Relaxed structures: amorphous Fe85P10B5

A learned potential made each cell by melting and quenching, and DFT then relaxed it at 0 K.

A cell of the glass, with its volume free (B5Fe88P11), relaxed in r2SCAN:
104
Lattice="10.6725 0 0 0 10.6725 0 0 0 10.6725" pbc="T T T"
Fe 8.151 0.771 0.012
Fe 5.927 5.518 0.113
Fe 8.316 4.773 0.18
P 4.668 3.362 0.28
Fe 1.931 6.611 0.606
Fe 4.346 7.268 0.62
Fe 9.229 7.349 0.641
Fe 6.03 1.525 0.831
Fe 10.548 5.442 0.88
B 8.143 2.64 1.092
Fe 1.812 3.998 1.054
Fe 6.788 7.911 1.106
Fe 9.582 9.612 1.127
Fe 3.313 1.441 1.165
P 0.969 1.948 1.156
Fe 3.027 9.2 1.369
Fe 9.634 1.182 1.878
Fe 6.563 3.758 1.851
Fe 3.945 4.93 1.903
P 5.015 0.079 2.142
Fe 1.153 10.54 2.053
Fe 7.299 10.103 2.15
Fe 9.932 3.631 2.276
P 5.642 6.428 2.325
Fe 7.817 5.885 2.363
Fe 0.571 8.073 2.385
P 2.841 7.25 2.566
Fe 4.889 8.609 2.77
Fe 8.639 8.173 2.947
Fe 4.736 2.302 2.963
Fe 1.658 5.32 3.038
Fe 7.563 1.764 3.066
Fe 10.041 6.123 3.137
Fe 3.2 0.272 3.446
Fe 1.683 2.66 3.354
Fe 10.041 10.064 3.697
P 3.713 4.04 3.976
Fe 8.127 4.072 3.994
Fe 9.829 1.998 4.096
Fe 5.832 5.061 4.076
Fe 2.012 8.845 4.116
Fe 5.59 0.137 4.428
Fe 6.453 7.536 4.387
B 10.165 8.036 4.478
Fe 10.484 4.361 4.632
Fe 3.618 6.395 4.65
Fe 1.253 0.648 4.736
Fe 8.556 6.471 4.877
Fe 6.076 2.667 4.953
P 4.49 8.625 5.024
Fe 8.315 9.164 5.214
Fe 1.034 6.727 5.262
Fe 3.313 2.102 5.356
Fe 2.092 4.456 5.384
P 0.79 2.628 5.894
Fe 3.219 10.266 5.924
Fe 9.798 0.728 6.016
Fe 0.504 9.348 6.034
Fe 7.422 0.81 6.064
Fe 8.851 3.071 6.19
Fe 4.471 4.298 6.176
Fe 6.8 4.874 6.205
Fe 2.813 8.015 6.544
Fe 5.116 6.762 6.602
Fe 6.025 9.34 6.588
Fe 5.038 0.903 6.736
Fe 9.89 7.494 6.71
P 8.811 5.472 6.926
Fe 0.291 4.866 7.032
Fe 7.46 7.401 6.974
B 4.19 2.562 7.34
Fe 2.882 5.795 7.386
Fe 6.518 2.745 7.491
Fe 2.378 3.491 7.638
Fe 8.317 9.653 7.637
Fe 2.347 1.066 7.67
P 10.506 10.67 7.942
Fe 0.144 2.443 8.111
Fe 1.73 9.457 8.203
Fe 8.627 1.47 8.338
Fe 1.142 7.097 8.31
Fe 4.225 9.899 8.258
Fe 8.889 3.92 8.553
Fe 4.845 4.07 8.625
Fe 6.935 5.477 8.591
Fe 6.5 0.323 8.725
P 4.695 6.331 8.877
Fe 9.258 6.366 9.003
Fe 6.042 8.144 8.968
Fe 10.02 8.677 9.061
Fe 4.457 1.666 9.251
Fe 0.756 4.772 9.394
Fe 3.218 8.049 9.421
Fe 2.056 2.509 9.829
Fe 6.974 2.968 9.881
Fe 3.162 5.095 9.98
Fe 7.846 9.139 10.028
Fe 0.169 0.478 10.127
B 7.563 6.845 10.136
B 0.21 6.903 10.12
Fe 2.667 10.642 10.076
Fe 9.902 2.825 10.484
Fe 1.046 8.82 10.654
Fe 5.186 9.833 10.661

A cell of the glass, with its volume free (B5Fe83P9), relaxed in r2SCAN:
97
Lattice="10.4043 0 0 0 10.4043 0 0 0 10.4043" pbc="T T T"
Fe 5.176 1.837 0.039
Fe 1.348 4.826 0.129
Fe 6.045 5.95 0.337
Fe 4.012 8.153 0.345
P 3.48 0.08 0.441
Fe 9.243 3.084 0.422
Fe 3.639 5.598 0.447
B 8.205 5.106 0.5
B 4.866 3.91 0.707
Fe 8.34 7.114 0.688
Fe 1.374 1.095 0.805
Fe 6.833 3.688 0.833
Fe 8.081 9.48 1.229
Fe 7.325 1.478 1.355
Fe 0.063 9.236 1.376
Fe 5.541 10.09 1.402
Fe 1.593 7.142 1.502
Fe 3.192 3.291 1.788
Fe 9.899 5.36 1.766
Fe 0.635 3.104 1.981
Fe 6.283 7.738 2.104
Fe 2.557 9.266 2.196
Fe 9.394 1.105 2.273
P 3.893 7.031 2.404
Fe 5.065 5.013 2.459
Fe 7.367 5.606 2.464
Fe 3.547 1.03 2.606
Fe 5.563 2.654 2.789
Fe 8.563 3.551 2.855
Fe 8.896 7.662 2.886
Fe 2.377 5.191 2.965
B 9.357 9.657 3.162
Fe 0.99 0.558 3.38
Fe 7.277 9.747 3.355
P 0.514 6.452 3.542
Fe 4.742 8.9 3.693
Fe 2.045 2.706 3.809
Fe 0.619 8.699 3.82
B 10.108 2.311 3.851
Fe 7.53 1.72 3.972
P 5.263 0.7 4.138
P 4.136 3.985 4.212
Fe 0.248 4.318 4.333
Fe 8.722 5.791 4.416
Fe 2.595 7.551 4.366
Fe 6.766 7.406 4.503
Fe 4.637 6.242 4.552
Fe 6.684 4.524 4.716
Fe 2.89 10.107 4.761
Fe 9.348 0.495 4.896
Fe 8.796 8.525 5.18
Fe 3.62 2.148 5.415
Fe 8.833 3.168 5.45
Fe 2.348 4.754 5.589
Fe 6.833 10.113 5.619
Fe 0.798 1.891 5.696
Fe 5.978 2.339 5.666
Fe 0.389 6.945 5.813
Fe 0.794 9.608 6.01
Fe 4.768 8.154 6.13
B 7.906 1.467 6.165
Fe 4.732 4.622 6.479
Fe 4.67 0.137 6.564
Fe 8.979 5.365 6.731
Fe 6.623 6.28 6.668
P 2.439 0.714 6.811
Fe 2.743 6.881 6.776
P 0.13 3.685 6.975
Fe 7.108 3.777 7.291
P 8.748 7.605 7.326
Fe 8.849 10.159 7.265
Fe 2.288 2.988 7.351
Fe 6.606 1.118 7.697
Fe 6.703 8.76 7.668
Fe 4.614 2.433 7.817
Fe 9.025 2.174 7.917
Fe 0.959 5.531 7.909
Fe 0.548 8.13 7.913
Fe 2.926 9.053 7.863
Fe 0.599 0.377 8.23
Fe 3.25 4.966 8.351
Fe 4.822 6.986 8.527
Fe 7.596 6.386 8.923
Fe 2.866 1.041 8.962
Fe 4.904 9.938 9.002
Fe 5.517 4.315 9.077
Fe 9.411 4.675 9.106
Fe 0.744 2.817 9.251
Fe 2.354 7.008 9.331
P 7.304 2.538 9.419
Fe 8.973 8.811 9.367
Fe 7.21 0.152 9.661
Fe 3.197 3.196 9.901
Fe 0.016 6.872 10.003
Fe 1.549 9.216 9.981
Fe 6.439 8.301 10.087
Fe 9.541 0.733 10.172

A cell of the glass, with its volume free (B5Fe87P11), relaxed in r2SCAN:
103
Lattice="10.6221 0 0 0 10.6221 0 0 0 10.6221" pbc="T T T"
Fe 1.124 5.178 0.091
Fe 4.441 9.105 0.07
Fe 1.458 9.399 0.143
Fe 5.471 1.359 0.268
Fe 9.641 9.689 0.315
Fe 3.036 0.546 0.519
Fe 1.72 2.919 0.84
Fe 6.68 7.552 0.835
Fe 9.967 1.805 1.216
Fe 6.154 3.571 1.182
Fe 2.054 7.205 1.266
Fe 7.635 1.027 1.355
Fe 3.382 5.116 1.359
Fe 10.111 6.77 1.398
Fe 3.965 2.535 1.599
Fe 10.104 4.159 1.723
Fe 7.954 5.505 1.675
P 5.583 5.74 1.687
B 0.4 8.791 1.887
Fe 0.953 0.292 1.986
Fe 4.421 7.706 1.991
Fe 4.754 0.089 2.43
P 6.31 9.077 2.421
P 9.38 10.489 2.423
B 2.832 0.872 2.505
Fe 8.597 8.299 2.533
Fe 2.488 9.142 2.579
Fe 8.236 3.117 2.65
Fe 1.348 5.129 2.73
B 2.939 3.813 2.859
Fe 6.105 2.101 3.142
Fe 1.424 2.394 3.142
Fe 4.888 4.304 3.331
Fe 0.597 7.43 3.422
Fe 3.313 6.492 3.746
Fe 6.439 6.968 3.741
Fe 7.547 10.53 3.697
Fe 9.806 1.634 3.807
Fe 9.129 6.008 3.752
Fe 3.755 2.074 3.943
Fe 4.545 8.858 4.119
Fe 0.232 9.78 4.162
Fe 7.14 4.53 4.305
Fe 10.448 3.967 4.372
Fe 2.727 10.601 4.408
Fe 5.399 0.428 4.898
P 1.346 5.752 4.882
Fe 2.815 3.985 4.952
Fe 8.74 8.426 5.012
Fe 7.666 2.203 5.088
Fe 2.035 8.225 5.162
Fe 1.302 1.857 5.473
Fe 5.34 2.923 5.538
Fe 4.984 5.222 5.511
P 4.827 7.38 5.805
Fe 10.314 6.711 5.893
P 7.402 0.005 5.956
P 9.765 2.553 6.012
Fe 7.27 6.604 6.049
Fe 9.591 0.038 6.13
Fe 8.985 4.703 6.24
B 10.607 8.786 6.187
Fe 3.6 1.35 6.351
Fe 3.841 9.531 6.438
Fe 2.911 6.166 6.51
Fe 1.414 10.271 6.51
Fe 0.976 4.087 6.722
P 6.752 4.288 6.712
Fe 6.292 8.835 6.688
Fe 5.827 1.192 7.218
Fe 3.507 3.68 7.386
Fe 9.009 7.934 7.525
Fe 7.995 2.419 7.576
Fe 1.425 7.965 7.61
Fe 10.55 1.516 7.728
P 2.038 1.596 7.855
Fe 5.17 5.579 8.036
Fe 0.097 5.846 8.126
Fe 4.128 7.841 8.096
Fe 7.885 10.022 8.198
Fe 7.953 5.541 8.283
Fe 9.783 3.628 8.496
Fe 10.479 9.69 8.539
Fe 2.705 10.03 8.683
Fe 5.23 10.127 8.713
Fe 6.037 3.322 8.805
Fe 2.515 5.718 8.799
Fe 6.443 7.756 8.869
Fe 1.587 3.433 9.069
Fe 3.82 1.651 9.163
P 6.983 1.23 9.34
Fe 9.18 1.067 9.612
P 2.628 7.852 9.719
Fe 0.356 7.469 9.799
Fe 0.932 1.059 10.02
Fe 4.015 3.952 9.976
Fe 8.577 7.628 9.984
Fe 9.369 5.285 10.209
Fe 6.597 5.399 10.173
Fe 4.47 6.584 10.317
B 10.489 3.256 10.411
Fe 8.176 3.193 10.469
Fe 7.049 9.74 10.551

A cell of the glass, with its volume free (B5Fe83P9), relaxed in r2SCAN:
97
Lattice="10.4125 0 0 0 10.4125 0 0 0 10.4125" pbc="T T T"
Fe 2.642 4.412 0.127
Fe 1.649 6.943 0.052
B 6.164 7.291 0.194
Fe 10.257 4.919 0.379
Fe 4.804 2.902 0.484
Fe 9.619 8.658 0.604
Fe 1.801 9.502 0.627
Fe 2.406 1.754 0.682
Fe 6.737 9.244 0.701
Fe 6.767 1.313 0.826
Fe 8.068 6.682 0.83
Fe 6.133 4.957 0.958
Fe 4.066 8.44 1.117
Fe 0.249 2.847 1.404
Fe 8.18 3.422 1.625
Fe 8.975 0.34 1.671
P 10.113 6.8 1.951
P 0.806 0.649 2.181
P 4.067 1.534 2.196
Fe 3.617 6.193 2.174
Fe 1.384 5.16 2.283
Fe 5.949 7.239 2.322
Fe 1.773 7.847 2.421
Fe 3.814 3.875 2.486
Fe 5.503 10.205 2.633
Fe 8.139 8.313 2.724
Fe 5.849 2.662 2.784
Fe 2.878 10.111 2.825
P 7.606 1.385 2.986
Fe 1.961 2.424 2.995
P 6.037 5.028 3.226
Fe 8.278 5.788 3.163
Fe 10.4 9.244 3.397
Fe 9.81 1.762 3.71
Fe 4.105 8.149 3.757
Fe 10.2 4.246 3.935
B 2.388 6.537 3.89
Fe 7.797 3.385 3.966
Fe 0.233 6.685 4.232
Fe 8.247 10.117 4.327
Fe 2.46 4.456 4.41
P 6.27 9.058 4.392
Fe 3.848 2.086 4.595
Fe 4.326 5.898 4.581
Fe 1.482 0.466 4.794
Fe 6.428 6.87 4.779
Fe 6.298 1.194 4.915
Fe 2.021 8.429 4.895
P 1.164 2.667 5.046
Fe 5.552 3.864 5.113
Fe 8.554 7.856 5.235
Fe 4.038 10.189 5.299
Fe 7.925 5.128 5.536
P 9.462 0.793 5.774
B 7.192 2.907 5.869
Fe 9.312 3.119 5.974
Fe 2.179 6.097 6.025
Fe 10.391 9.114 6.007
Fe 10.027 6.024 6.48
Fe 3.764 4.022 6.607
Fe 3.809 8.03 6.655
Fe 6.12 8.978 6.688
Fe 2.596 1.786 6.799
Fe 1.12 3.889 6.838
Fe 5.273 6.084 6.857
Fe 5.397 2.026 6.997
Fe 2.022 9.779 6.958
Fe 7.611 6.854 7.201
Fe 8.343 9.763 7.221
Fe 6.725 4.201 7.388
B 9.423 7.928 7.424
Fe 7.893 1.769 7.469
Fe 1.223 7.525 7.602
Fe 4.2 10.351 7.795
Fe 10.331 1.249 7.874
Fe 9.193 4.285 8.082
Fe 3.243 6.15 8.276
B 2.673 4.006 8.373
Fe 1.046 5.322 8.642
Fe 6.276 0.267 8.8
Fe 0.137 9.207 8.843
Fe 3.747 2.24 8.906
Fe 4.781 4.357 8.904
Fe 5.299 8.195 8.86
Fe 2.106 0.531 9
Fe 6.64 5.94 9.111
Fe 9.56 6.691 9.103
Fe 7.761 8.331 9.125
Fe 2.926 8.58 9.085
Fe 1.087 2.909 9.229
Fe 6.723 2.848 9.387
Fe 8.459 0.204 9.59
Fe 9.077 2.509 9.887
P 8.134 4.661 10.091
Fe 4.323 0.148 10.402
Fe 0.192 0.756 10.373
Fe 4.297 6.348 10.358
